Relaxed structures from a DFT study of a neutral Pb atom on Si's site in H-covered Si(001)-2×1

They can include metastable forms, forms that only their symmetry keeps from distorting, and reference structures, such as a clean host or a free molecule. Many lattices were held, and may come from another functional. Learned potentials proposed many of the starting structures, and made any amorphous part.

A slab (48 H, 1 Pb and 223 Si atoms), relaxed in r2SCAN+rVV10 with the first 64 atoms held:
272
Lattice="15.3748 0 0 0 15.3748 0 0 0 32.5" pbc="T T F"
H 1.133 1.922 6
H 2.711 1.922 6
H 4.977 1.922 6
H 6.554 1.922 6
H 8.82 1.922 6
H 10.398 1.922 6
H 12.664 1.922 6
H 14.242 1.922 6
H 1.133 5.766 6
H 2.711 5.766 6
H 4.977 5.766 6
H 6.554 5.766 6
H 8.82 5.766 6
H 10.398 5.766 6
H 12.664 5.766 6
H 14.242 5.766 6
H 1.133 9.609 6
H 2.711 9.609 6
H 4.977 9.609 6
H 6.554 9.609 6
H 8.82 9.609 6
H 10.398 9.609 6
H 12.664 9.609 6
H 14.242 9.609 6
H 1.133 13.453 6
H 2.711 13.453 6
H 4.977 13.453 6
H 6.554 13.453 6
H 8.82 13.453 6
H 10.398 13.453 6
H 12.664 13.453 6
H 14.242 13.453 6
Si 0 1.922 6.968
Si 3.844 1.922 6.968
Si 7.687 1.922 6.968
Si 11.531 1.922 6.968
Si 0 5.766 6.968
Si 3.844 5.766 6.968
Si 7.687 5.766 6.968
Si 11.531 5.766 6.968
Si 0 9.609 6.968
Si 3.844 9.609 6.968
Si 7.687 9.609 6.968
Si 11.531 9.609 6.968
Si 0 13.453 6.968
Si 3.844 13.453 6.968
Si 7.687 13.453 6.968
Si 11.531 13.453 6.968
Si 0 0 8.327
Si 3.844 0 8.327
Si 7.687 0 8.327
Si 11.531 0 8.327
Si 0 3.844 8.327
Si 3.844 3.844 8.327
Si 7.687 3.844 8.327
Si 11.531 3.844 8.327
Si 0 7.687 8.327
Si 3.844 7.687 8.327
Si 7.687 7.687 8.327
Si 11.531 7.687 8.327
Si 0 11.531 8.327
Si 3.844 11.531 8.327
Si 7.687 11.531 8.327
Si 11.531 11.531 8.327
Si 1.922 0.003 9.677
Si 5.765 0 9.687
Si 9.609 0.001 9.679
Si 13.453 0.001 9.687
Si 1.922 3.844 9.679
Si 5.765 3.844 9.687
Si 9.609 3.844 9.68
Si 13.453 3.844 9.686
Si 1.922 7.687 9.679
Si 5.765 7.687 9.686
Si 9.609 7.687 9.68
Si 13.453 7.687 9.687
Si 1.922 11.529 9.677
Si 5.765 11.531 9.686
Si 9.609 11.53 9.679
Si 13.453 11.531 9.686
Si 1.922 1.924 11.033
Si 5.764 1.922 11.047
Si 9.609 1.922 11.034
Si 13.454 1.922 11.046
Si 1.922 5.766 11.032
Si 5.764 5.765 11.047
Si 9.609 5.766 11.034
Si 13.453 5.766 11.046
Si 1.922 9.608 11.033
Si 5.765 9.609 11.046
Si 9.61 9.609 11.034
Si 13.454 9.609 11.046
Si 1.922 13.453 11.024
Si 5.764 13.453 11.045
Si 9.609 13.453 11.031
Si 13.454 13.453 11.045
Si 0.008 1.923 12.398
Si 3.834 1.924 12.398
Si 7.694 1.922 12.397
Si 11.524 1.922 12.397
Si 0.009 5.765 12.396
Si 3.834 5.766 12.397
Si 7.694 5.766 12.397
Si 11.524 5.766 12.397
Si 0.009 9.608 12.397
Si 3.835 9.608 12.397
Si 7.694 9.609 12.397
Si 11.524 9.61 12.397
Si 0.013 13.453 12.39
Si 3.83 13.453 12.39
Si 7.695 13.453 12.394
Si 11.523 13.453 12.394
Si 0.018 11.534 13.749
Si 3.825 11.534 13.749
Si 0.018 15.372 13.749
Si 3.825 15.372 13.749
Si 7.698 -0.001 13.753
Si 11.52 -0.001 13.753
Si 0.013 3.845 13.756
Si 3.83 3.846 13.757
Si 7.698 3.844 13.755
Si 11.521 3.844 13.756
Si 0.013 7.685 13.756
Si 3.83 7.686 13.756
Si 7.697 7.687 13.755
Si 11.52 7.688 13.755
Si 7.698 11.532 13.753
Si 11.52 11.532 13.753
Si 1.921 0.002 15.142
Si 9.609 0 15.134
Si 1.921 3.845 15.143
Si 5.764 3.845 15.089
Si 9.609 3.843 15.136
Si 13.454 3.845 15.09
Si 1.921 7.686 15.142
Si 5.764 7.687 15.09
Si 9.609 7.689 15.136
Si 13.454 7.688 15.089
Si 1.921 11.529 15.141
Si 5.758 11.538 15.077
Si 9.609 11.533 15.135
Si 13.46 11.539 15.077
Si 5.757 15.367 15.077
Si 13.46 15.367 15.078
Si 5.75 1.911 16.42
Si 13.466 1.911 16.421
Si 5.765 5.765 16.442
Si 13.451 5.766 16.443
Si 5.751 9.62 16.421
Si 13.466 9.621 16.421
Si 5.761 13.453 16.435
Si 13.456 13.453 16.436
Si 1.92 1.926 16.514
Si 9.609 1.922 16.503
Si 1.92 5.766 16.513
Si 9.609 5.766 16.502
Si 1.921 9.606 16.513
Si 9.609 9.611 16.503
Si 1.922 13.453 16.507
Si 9.609 13.454 16.503
Si 3.88 1.924 17.834
Si 7.632 1.907 17.805
Si 11.584 1.907 17.806
Si 15.335 1.924 17.836
Si 3.88 5.765 17.837
Si 7.656 5.766 17.831
Si 11.56 5.767 17.832
Si 15.335 5.766 17.838
Si 3.881 9.607 17.835
Si 7.632 9.625 17.805
Si 11.584 9.626 17.806
Si 15.335 9.607 17.835
Si 3.878 13.453 17.832
Si 7.649 13.454 17.824
Si 11.568 13.453 17.826
Si 15.339 13.453 17.831
Si 3.892 0.001 19.19
Si 11.581 -0.001 19.185
Si 15.324 0 19.191
Si 3.899 3.847 19.199
Si 7.612 3.822 19.161
Si 11.604 3.822 19.162
Si 15.315 3.847 19.201
Si 3.899 7.684 19.2
Si 7.612 7.711 19.161
Si 11.604 7.712 19.161
Si 15.315 7.685 19.2
Si 3.892 11.53 19.19
Si 7.634 11.534 19.184
Si 11.581 11.533 19.185
Si 15.324 11.531 19.191
Si 7.634 15.373 19.184
Si 9.607 3.673 20.334
Si 9.608 7.858 20.334
Si 1.92 0 20.448
Si 1.92 3.841 20.445
Si 1.92 7.69 20.446
Si 1.92 11.53 20.447
Si 9.607 11.556 20.44
Si 9.607 15.349 20.44
Si 5.765 0.001 20.645
Si 13.45 0 20.646
Si 5.765 11.532 20.645
Si 13.45 11.532 20.646
Si 13.44 3.849 20.668
Si 5.774 3.85 20.667
Si 5.774 7.683 20.667
Si 13.441 7.683 20.668
Si 1.919 1.921 21.769
Si 9.605 1.871 21.767
Si 1.92 5.765 21.758
Pb 9.607 5.766 21.808
Si 1.919 9.609 21.769
Si 9.606 9.66 21.768
Si 1.92 13.452 21.767
Si 9.607 13.453 21.764
Si 5.764 1.919 22.046
Si 13.447 1.919 22.047
Si 5.765 9.613 22.047
Si 13.448 9.613 22.047
Si 5.763 13.453 22.04
Si 13.45 13.453 22.041
Si 5.753 5.766 22.092
Si 13.459 5.766 22.092
Si 0.109 1.922 23.271
Si 3.727 1.922 23.271
Si 7.8 1.924 23.271
Si 11.41 1.924 23.27
Si 0.133 5.766 23.264
Si 3.705 5.766 23.266
Si 0.11 9.61 23.271
Si 3.728 9.61 23.271
Si 7.801 9.606 23.271
Si 11.411 9.607 23.271
Si 0.11 13.453 23.268
Si 3.728 13.453 23.268
Si 7.798 13.452 23.264
Si 11.414 13.453 23.265
Si 7.639 5.765 23.529
Si 11.572 5.765 23.53
Si 0.716 -0.001 24.487
Si 3.12 0 24.487
Si 10.807 -0.001 24.485
Si 0.717 3.844 24.489
Si 3.119 3.843 24.49
Si 0.717 7.689 24.49
Si 3.12 7.689 24.49
Si 0.717 11.533 24.488
Si 3.121 11.533 24.488
Si 8.403 11.532 24.485
Si 10.809 11.533 24.485
Si 8.402 15.372 24.484
Si 8.392 3.802 24.578
Si 10.817 3.802 24.578
Si 8.393 7.728 24.579
Si 10.818 7.728 24.578
H 11.344 -0.001 25.877
H 0.174 3.849 25.88
H 3.661 3.848 25.881
H 0.174 7.683 25.88
H 3.662 7.684 25.88
H 0.18 11.534 25.881
H 3.657 11.534 25.881
H 7.866 11.533 25.877
H 11.345 11.533 25.878
H 0.179 15.372 25.88
H 3.657 15.373 25.88
H 7.865 15.371 25.877
H 7.909 3.635 25.982
H 11.3 3.635 25.982
H 7.91 7.895 25.983
H 11.301 7.896 25.982

A slab (48 H, 1 Pb and 223 Si atoms), relaxed in r2SCAN+rVV10 with the first 64 atoms held:
272
Lattice="15.3748 0 0 0 15.3748 0 0 0 32.5" pbc="T T F"
H 1.133 1.922 6
H 2.711 1.922 6
H 4.977 1.922 6
H 6.554 1.922 6
H 8.82 1.922 6
H 10.398 1.922 6
H 12.664 1.922 6
H 14.242 1.922 6
H 1.133 5.766 6
H 2.711 5.766 6
H 4.977 5.766 6
H 6.554 5.766 6
H 8.82 5.766 6
H 10.398 5.766 6
H 12.664 5.766 6
H 14.242 5.766 6
H 1.133 9.609 6
H 2.711 9.609 6
H 4.977 9.609 6
H 6.554 9.609 6
H 8.82 9.609 6
H 10.398 9.609 6
H 12.664 9.609 6
H 14.242 9.609 6
H 1.133 13.453 6
H 2.711 13.453 6
H 4.977 13.453 6
H 6.554 13.453 6
H 8.82 13.453 6
H 10.398 13.453 6
H 12.664 13.453 6
H 14.242 13.453 6
Si 0 1.922 6.968
Si 3.844 1.922 6.968
Si 7.687 1.922 6.968
Si 11.531 1.922 6.968
Si 0 5.766 6.968
Si 3.844 5.766 6.968
Si 7.687 5.766 6.968
Si 11.531 5.766 6.968
Si 0 9.609 6.968
Si 3.844 9.609 6.968
Si 7.687 9.609 6.968
Si 11.531 9.609 6.968
Si 0 13.453 6.968
Si 3.844 13.453 6.968
Si 7.687 13.453 6.968
Si 11.531 13.453 6.968
Si 0 0 8.327
Si 3.844 0 8.327
Si 7.687 0 8.327
Si 11.531 0 8.327
Si 0 3.844 8.327
Si 3.844 3.844 8.327
Si 7.687 3.844 8.327
Si 11.531 3.844 8.327
Si 0 7.687 8.327
Si 3.844 7.687 8.327
Si 7.687 7.687 8.327
Si 11.531 7.687 8.327
Si 0 11.531 8.327
Si 3.844 11.531 8.327
Si 7.687 11.531 8.327
Si 11.531 11.531 8.327
Si 1.922 0 9.68
Si 5.765 0 9.685
Si 9.609 0 9.679
Si 13.453 0 9.68
Si 1.922 3.843 9.68
Si 5.766 3.843 9.687
Si 9.609 3.844 9.68
Si 13.453 3.843 9.686
Si 1.922 7.687 9.68
Si 5.765 7.687 9.686
Si 9.609 7.687 9.68
Si 13.453 7.688 9.685
Si 1.922 11.532 9.68
Si 5.765 11.531 9.686
Si 9.609 11.531 9.68
Si 13.453 11.532 9.686
Si 1.923 1.921 11.035
Si 5.766 1.92 11.045
Si 9.609 1.921 11.034
Si 13.453 1.917 11.04
Si 1.922 5.765 11.034
Si 5.766 5.765 11.045
Si 9.61 5.765 11.034
Si 13.453 5.766 11.044
Si 1.922 9.61 11.034
Si 5.766 9.609 11.046
Si 9.609 9.61 11.034
Si 13.453 9.609 11.044
Si 1.923 13.454 11.034
Si 5.766 13.454 11.045
Si 9.609 13.454 11.034
Si 13.453 13.458 11.04
Si 0.004 1.915 12.392
Si 3.839 1.92 12.398
Si 7.694 1.92 12.398
Si 11.528 1.916 12.392
Si 0.006 5.765 12.396
Si 3.837 5.765 12.398
Si 7.694 5.764 12.398
Si 11.526 5.765 12.396
Si 0.006 9.61 12.396
Si 3.837 9.61 12.398
Si 7.694 9.609 12.398
Si 11.525 9.61 12.396
Si 0.004 13.459 12.392
Si 3.838 13.454 12.398
Si 7.693 13.454 12.398
Si 11.527 13.459 12.392
Si 0.003 3.836 13.745
Si 11.529 3.837 13.745
Si 0.003 11.538 13.745
Si 11.528 11.539 13.745
Si 0.013 0 13.759
Si 3.835 0 13.76
Si 7.698 0 13.76
Si 11.519 0 13.759
Si 3.834 3.842 13.755
Si 7.698 3.842 13.755
Si 0.01 7.687 13.754
Si 3.833 7.687 13.755
Si 7.699 7.687 13.755
Si 11.522 7.688 13.754
Si 3.834 11.533 13.755
Si 7.698 11.532 13.755
Si 1.925 0 15.143
Si 5.766 -0.001 15.099
Si 9.607 0 15.143
Si 13.453 0 15.093
Si 1.911 3.831 15.119
Si 5.766 3.843 15.095
Si 9.62 3.831 15.119
Si 13.453 3.843 15.092
Si 1.921 7.687 15.134
Si 5.766 7.687 15.091
Si 9.611 7.687 15.134
Si 13.453 7.687 15.093
Si 1.911 11.544 15.119
Si 5.766 11.531 15.095
Si 9.62 11.544 15.119
Si 13.453 11.532 15.091
Si 5.766 1.923 16.449
Si 13.453 1.922 16.443
Si 5.766 5.767 16.442
Si 13.453 5.765 16.443
Si 5.766 9.607 16.443
Si 13.453 9.61 16.443
Si 5.766 13.451 16.449
Si 13.453 13.452 16.443
Si 1.925 1.924 16.508
Si 9.607 1.924 16.508
Si 1.906 5.746 16.479
Si 9.625 5.746 16.48
Si 1.906 9.628 16.479
Si 9.625 9.628 16.479
Si 1.925 13.451 16.508
Si 9.606 13.451 16.508
Si 3.88 1.924 17.843
Si 7.651 1.924 17.843
Si 11.563 1.923 17.832
Si 15.344 1.923 17.831
Si 3.852 5.739 17.801
Si 7.679 5.739 17.801
Si 11.564 5.765 17.832
Si 15.342 5.766 17.831
Si 3.851 9.635 17.801
Si 7.679 9.635 17.801
Si 11.564 9.608 17.832
Si 15.342 9.609 17.831
Si 7.652 13.45 17.843
Si 3.88 13.45 17.843
Si 11.563 13.45 17.831
Si 15.343 13.451 17.831
Si 3.734 7.687 19.076
Si 7.797 7.687 19.076
Si 3.895 -0.001 19.203
Si 7.637 -0.001 19.203
Si 11.573 -0.001 19.186
Si 15.332 -0.001 19.186
Si 3.892 3.846 19.206
Si 7.639 3.846 19.207
Si 11.578 3.845 19.191
Si 15.328 3.845 19.191
Si 11.596 7.687 19.197
Si 15.31 7.687 19.196
Si 3.892 11.527 19.206
Si 7.639 11.527 19.207
Si 11.578 11.529 19.191
Si 15.328 11.529 19.191
Si 1.921 -0.001 20.456
Si 1.919 3.842 20.457
Si 9.612 3.841 20.457
Si 1.883 7.687 20.466
Si 9.647 7.686 20.467
Si 1.919 11.531 20.457
Si 9.613 11.53 20.458
Si 9.61 15.373 20.457
Si 13.453 -0.001 20.627
Si 13.453 3.845 20.643
Si 13.453 7.687 20.645
Si 13.453 11.529 20.643
Si 5.765 -0.001 20.669
Si 5.765 3.807 20.674
Pb 5.765 7.686 20.695
Si 5.765 11.566 20.674
Si 1.919 1.921 21.777
Si 9.612 1.92 21.778
Si 1.931 5.757 21.787
Si 9.6 5.755 21.787
Si 1.931 9.617 21.787
Si 9.601 9.616 21.787
Si 1.919 13.452 21.777
Si 9.613 13.451 21.778
Si 13.453 1.914 22.024
Si 13.453 5.766 22.039
Si 13.453 9.607 22.039
Si 13.453 13.459 22.024
Si 5.765 1.903 22.069
Si 5.765 13.469 22.069
Si 5.766 5.584 22.222
Si 5.766 9.789 22.222
Si 0.098 1.915 23.262
Si 3.716 1.924 23.291
Si 7.814 1.924 23.291
Si 11.434 1.914 23.263
Si 3.7 5.725 23.347
Si 7.831 5.724 23.347
Si 0.108 5.761 23.274
Si 11.423 5.761 23.275
Si 0.108 9.613 23.274
Si 3.7 9.648 23.347
Si 7.831 9.648 23.347
Si 11.423 9.611 23.275
Si 3.717 13.449 23.291
Si 7.814 13.449 23.291
Si 0.098 13.459 23.262
Si 11.434 13.458 23.264
Si 0.701 -0.001 24.489
Si 3.106 -0.001 24.498
Si 8.425 -0.001 24.498
Si 10.829 -0.001 24.49
Si 0.666 3.828 24.502
Si 3.062 3.812 24.548
Si 8.47 3.812 24.549
Si 10.867 3.828 24.503
Si 0.708 7.687 24.494
Si 3.117 7.687 24.522
Si 8.412 7.686 24.522
Si 10.82 7.686 24.495
Si 0.666 11.546 24.502
Si 10.867 11.544 24.503
Si 3.062 11.561 24.548
Si 8.47 11.561 24.549
H 0.154 -0.001 25.878
H 3.633 -0.001 25.895
H 7.897 -0.001 25.895
H 11.375 -0.001 25.879
H 0.09 3.824 25.879
H 3.587 3.788 25.945
H 7.945 3.788 25.946
H 11.442 3.824 25.88
H 0.164 7.687 25.884
H 3.627 7.686 25.925
H 7.902 7.686 25.924
H 11.364 7.686 25.886
H 0.09 11.549 25.879
H 11.442 11.548 25.88
H 3.588 11.585 25.945
H 7.945 11.584 25.945

A slab (48 H, 1 Pb and 223 Si atoms), relaxed in r2SCAN+rVV10 with the first 64 atoms held:
272
Lattice="15.3748 0 0 0 15.3748 0 0 0 32.5" pbc="T T F"
H 1.133 1.922 6
H 2.711 1.922 6
H 4.977 1.922 6
H 6.554 1.922 6
H 8.82 1.922 6
H 10.398 1.922 6
H 12.664 1.922 6
H 14.242 1.922 6
H 1.133 5.766 6
H 2.711 5.766 6
H 4.977 5.766 6
H 6.554 5.766 6
H 8.82 5.766 6
H 10.398 5.766 6
H 12.664 5.766 6
H 14.242 5.766 6
H 1.133 9.609 6
H 2.711 9.609 6
H 4.977 9.609 6
H 6.554 9.609 6
H 8.82 9.609 6
H 10.398 9.609 6
H 12.664 9.609 6
H 14.242 9.609 6
H 1.133 13.453 6
H 2.711 13.453 6
H 4.977 13.453 6
H 6.554 13.453 6
H 8.82 13.453 6
H 10.398 13.453 6
H 12.664 13.453 6
H 14.242 13.453 6
Si 0 1.922 6.968
Si 3.844 1.922 6.968
Si 7.687 1.922 6.968
Si 11.531 1.922 6.968
Si 0 5.766 6.968
Si 3.844 5.766 6.968
Si 7.687 5.766 6.968
Si 11.531 5.766 6.968
Si 0 9.609 6.968
Si 3.844 9.609 6.968
Si 7.687 9.609 6.968
Si 11.531 9.609 6.968
Si 0 13.453 6.968
Si 3.844 13.453 6.968
Si 7.687 13.453 6.968
Si 11.531 13.453 6.968
Si 0 0 8.327
Si 3.844 0 8.327
Si 7.687 0 8.327
Si 11.531 0 8.327
Si 0 3.844 8.327
Si 3.844 3.844 8.327
Si 7.687 3.844 8.327
Si 11.531 3.844 8.327
Si 0 7.687 8.327
Si 3.844 7.687 8.327
Si 7.687 7.687 8.327
Si 11.531 7.687 8.327
Si 0 11.531 8.327
Si 3.844 11.531 8.327
Si 7.687 11.531 8.327
Si 11.531 11.531 8.327
Si 1.922 -0.001 9.672
Si 5.766 0 9.686
Si 9.609 0 9.679
Si 13.452 0 9.687
Si 1.922 3.843 9.678
Si 5.766 3.843 9.687
Si 9.609 3.844 9.68
Si 13.453 3.844 9.687
Si 1.922 7.687 9.678
Si 5.766 7.687 9.687
Si 9.609 7.688 9.68
Si 13.453 7.688 9.687
Si 1.922 11.531 9.678
Si 5.765 11.532 9.687
Si 9.609 11.532 9.68
Si 13.453 11.532 9.687
Si 1.922 1.917 11.025
Si 5.766 1.921 11.047
Si 9.609 1.921 11.033
Si 13.452 1.922 11.047
Si 1.922 5.765 11.03
Si 5.765 5.765 11.046
Si 9.609 5.766 11.034
Si 13.453 5.765 11.046
Si 1.922 9.609 11.031
Si 5.765 9.61 11.046
Si 9.609 9.61 11.034
Si 13.453 9.61 11.046
Si 1.922 13.457 11.025
Si 5.767 13.454 11.047
Si 9.609 13.454 11.033
Si 13.452 13.454 11.047
Si 0.012 1.916 12.39
Si 3.832 1.916 12.39
Si 7.696 1.921 12.399
Si 11.522 1.921 12.398
Si 0.009 5.764 12.395
Si 3.834 5.765 12.395
Si 7.695 5.765 12.398
Si 11.524 5.765 12.398
Si 0.009 9.61 12.395
Si 3.834 9.61 12.395
Si 7.694 9.61 12.397
Si 11.523 9.61 12.398
Si 0.011 13.459 12.39
Si 3.832 13.459 12.389
Si 7.696 13.454 12.399
Si 11.522 13.454 12.399
Si 0.021 3.836 13.743
Si 3.823 3.836 13.743
Si 0.02 11.539 13.743
Si 3.823 11.539 13.743
Si 0.012 0 13.756
Si 3.831 0 13.756
Si 7.699 0 13.759
Si 11.518 0 13.759
Si 7.699 3.843 13.756
Si 11.518 3.843 13.756
Si 0.013 7.687 13.752
Si 3.83 7.687 13.753
Si 7.698 7.688 13.755
Si 11.52 7.687 13.755
Si 7.699 11.531 13.756
Si 11.518 11.532 13.756
Si 1.921 0 15.14
Si 5.764 0 15.092
Si 9.608 0 15.143
Si 13.452 0 15.092
Si 1.922 3.841 15.137
Si 5.752 3.829 15.07
Si 9.609 3.847 15.143
Si 13.465 3.828 15.07
Si 1.922 7.687 15.138
Si 5.762 7.688 15.086
Si 9.609 7.687 15.136
Si 13.456 7.687 15.086
Si 1.921 11.533 15.137
Si 5.752 11.546 15.07
Si 9.608 11.527 15.144
Si 13.464 11.545 15.07
Si 5.763 1.922 16.439
Si 13.453 1.922 16.44
Si 5.745 5.746 16.41
Si 13.471 5.745 16.41
Si 5.745 9.63 16.41
Si 13.471 9.629 16.41
Si 5.762 13.453 16.439
Si 13.452 13.452 16.44
Si 1.921 1.921 16.508
Si 9.608 1.924 16.509
Si 1.921 5.765 16.506
Si 9.608 5.772 16.511
Si 1.92 9.61 16.506
Si 9.608 9.602 16.511
Si 1.92 13.453 16.507
Si 9.607 13.45 16.51
Si 3.878 1.921 17.832
Si 7.65 1.925 17.834
Si 11.565 1.924 17.834
Si 15.339 1.921 17.833
Si 7.62 5.745 17.799
Si 11.595 5.744 17.798
Si 3.877 5.764 17.83
Si 15.338 5.764 17.83
Si 3.877 9.611 17.83
Si 7.62 9.63 17.798
Si 11.596 9.629 17.799
Si 15.338 9.61 17.83
Si 7.649 13.45 17.833
Si 11.565 13.449 17.834
Si 3.877 13.454 17.832
Si 15.337 13.453 17.833
Si 7.45 7.688 19.082
Si 11.766 7.686 19.081
Si 3.892 0 19.192
Si 7.635 0 19.19
Si 11.579 0 19.19
Si 15.322 0 19.192
Si 3.891 3.844 19.19
Si 7.633 3.847 19.196
Si 11.581 3.847 19.195
Si 15.323 3.844 19.19
Si 3.876 7.687 19.193
Si 15.34 7.687 19.194
Si 3.891 11.531 19.189
Si 7.632 11.527 19.196
Si 11.581 11.527 19.195
Si 15.323 11.531 19.19
Si 1.92 0.001 20.447
Si 9.607 -0.001 20.445
Si 1.92 3.844 20.445
Si 1.92 7.689 20.444
Si 1.919 11.533 20.445
Si 9.607 3.799 20.452
Pb 9.608 7.687 20.451
Si 9.607 11.575 20.452
Si 13.449 -0.001 20.65
Si 5.765 0 20.65
Si 5.761 3.841 20.651
Si 13.452 3.841 20.651
Si 5.721 7.687 20.666
Si 13.493 7.688 20.667
Si 5.76 11.533 20.651
Si 13.451 11.532 20.651
Si 1.919 1.923 21.767
Si 9.606 1.898 21.77
Si 1.919 5.766 21.764
Si 1.919 9.611 21.764
Si 1.919 13.454 21.766
Si 9.606 13.475 21.77
Si 9.606 5.588 21.909
Si 9.606 9.786 21.909
Si 5.765 1.921 22.048
Si 13.447 1.921 22.048
Si 5.764 13.453 22.048
Si 13.447 13.453 22.048
Si 5.767 5.754 22.058
Si 13.443 5.754 22.058
Si 5.767 9.62 22.058
Si 13.443 9.62 22.06
Si 0.11 1.922 23.268
Si 3.726 1.922 23.27
Si 7.801 1.92 23.276
Si 11.41 1.92 23.277
Si 0.113 5.764 23.268
Si 3.724 5.764 23.27
Si 0.113 9.612 23.268
Si 3.724 9.612 23.27
Si 0.111 13.452 23.268
Si 3.726 13.452 23.269
Si 7.801 13.453 23.276
Si 11.41 13.453 23.277
Si 7.773 5.723 23.351
Si 11.437 5.723 23.353
Si 7.774 9.652 23.351
Si 11.437 9.652 23.354
Si 0.714 0 24.487
Si 3.119 0 24.487
Si 8.401 -0.001 24.492
Si 10.808 -0.001 24.492
Si 0.716 3.843 24.488
Si 3.119 3.842 24.49
Si 0.715 7.688 24.486
Si 3.119 7.688 24.487
Si 8.4 7.687 24.502
Si 10.806 7.687 24.503
Si 0.716 11.533 24.49
Si 3.119 11.533 24.49
Si 8.395 3.804 24.567
Si 10.813 3.804 24.567
Si 8.395 11.57 24.567
Si 10.813 11.571 24.569
H 0.178 0 25.88
H 3.654 -0.001 25.88
H 11.344 -0.001 25.885
H 0.177 3.843 25.881
H 3.656 3.843 25.883
H 0.179 7.688 25.879
H 3.654 7.689 25.88
H 7.891 7.687 25.905
H 11.315 7.687 25.907
H 0.178 11.532 25.882
H 3.657 11.532 25.883
H 7.865 15.372 25.885
H 7.866 3.716 25.96
H 11.342 3.716 25.96
H 7.865 11.656 25.96
H 11.341 11.66 25.963
